Relaxed structures: Pm-3m ScPd3(111) on P-3m1 Ge2Sb2Te5(0001)

4 cells of ScPd3(111) on 7 of Ge2Sb2Te5(0001), with [01-1] along [5-4-10]; the film is strained by +0.1% and +0.1% in the plane and +0.2% along its normal. The learned potential PET-MAD placed the film on the substrate, for up to three pairs of terminations. DFT then relaxed up to 6 Å on each side of the interface, with the rest of the substrate held and the rest of the film rigid, and the same atoms of each slab alone.

The strained slab of Pm-3m ScPd3(111) alone (72 Pd and 24 Sc atoms), relaxed in r2SCAN+rVV10:
96
Lattice="-2.1216 11.0243 0 -8.4865 -7.3495 0 0 0 25.6" pbc="T T F"
Pd -8.246 -6.411 7.112
Pd -6.114 -4.574 7.11
Pd -4.003 -2.736 7.112
Pd -6.638 -1.824 7.111
Pd -9.307 -0.899 7.112
Pd -1.871 -0.899 7.11
Pd -7.175 0.938 7.11
Pd -2.394 1.851 7.111
Pd -5.064 2.776 7.112
Pd -7.698 3.688 7.111
Pd -2.932 4.613 7.11
Pd -3.455 7.363 7.111
Sc -8.765 -3.65 7.201
Sc -4.522 0.025 7.201
Sc -9.826 1.862 7.201
Sc -5.583 5.537 7.201
Sc -5.585 -3.047 9.35
Sc -1.342 0.627 9.35
Sc -6.646 2.465 9.35
Sc -2.403 6.139 9.35
Pd -7.709 -4.883 9.371
Pd -8.237 -2.127 9.372
Pd -3.466 -1.208 9.371
Pd -6.113 -0.291 9.371
Pd -8.77 0.629 9.371
Pd -3.994 1.547 9.372
Pd -9.298 3.385 9.372
Pd -1.87 3.384 9.371
Pd -4.526 4.304 9.371
Pd -7.174 5.221 9.371
Pd -5.055 7.06 9.372
Pd -2.931 8.896 9.371
Pd -7.177 -3.357 11.653
Pd -5.055 -1.519 11.653
Sc -7.707 -0.6 11.653
Pd -2.934 0.318 11.653
Pd -5.586 1.237 11.653
Pd -8.238 2.156 11.653
Pd -0.812 2.156 11.653
Sc -3.464 3.074 11.653
Pd -6.116 3.993 11.653
Sc -8.768 4.912 11.653
Pd -1.343 4.912 11.653
Pd -3.994 5.831 11.653
Pd -6.646 6.749 11.653
Pd -1.873 7.668 11.653
Sc -4.525 8.586 11.653
Pd -2.403 10.424 11.653
Pd -8.238 -6.419 13.947
Pd -6.116 -4.581 13.947
Sc -8.768 -3.663 13.947
Pd -3.994 -2.744 13.947
Pd -6.646 -1.825 13.947
Pd -9.299 -0.907 13.947
Pd -1.873 -0.907 13.947
Sc -4.525 0.012 13.947
Pd -7.177 0.931 13.947
Sc -9.829 1.85 13.947
Pd -2.403 1.849 13.947
Pd -5.055 2.768 13.947
Pd -7.707 3.687 13.947
Pd -2.934 4.606 13.947
Sc -5.586 5.524 13.947
Pd -3.464 7.362 13.947
Pd -7.712 -4.887 16.222
Pd -8.242 -2.133 16.222
Pd -3.469 -1.212 16.222
Pd -6.117 -0.294 16.221
Pd -8.773 0.625 16.222
Pd -3.998 1.542 16.222
Pd -9.303 3.379 16.222
Pd -1.873 3.381 16.221
Pd -4.53 4.3 16.222
Pd -7.177 5.218 16.221
Pd -5.059 7.054 16.222
Pd -2.934 8.893 16.221
Sc -5.59 -3.053 16.251
Sc -1.347 0.622 16.251
Sc -6.651 2.459 16.251
Sc -2.408 6.134 16.251
Sc -7.714 -0.599 18.408
Sc -3.471 3.076 18.408
Sc -8.775 4.913 18.408
Sc -4.532 8.588 18.408
Pd -7.159 -3.354 18.482
Pd -5.068 -1.541 18.48
Pd -2.916 0.321 18.482
Pd -5.602 1.251 18.483
Pd -0.825 2.134 18.48
Pd -8.22 2.158 18.482
Pd -6.129 3.972 18.48
Pd -1.359 4.926 18.483
Pd -3.977 5.833 18.482
Pd -6.663 6.764 18.483
Pd -1.886 7.646 18.48
Pd -2.42 10.438 18.483
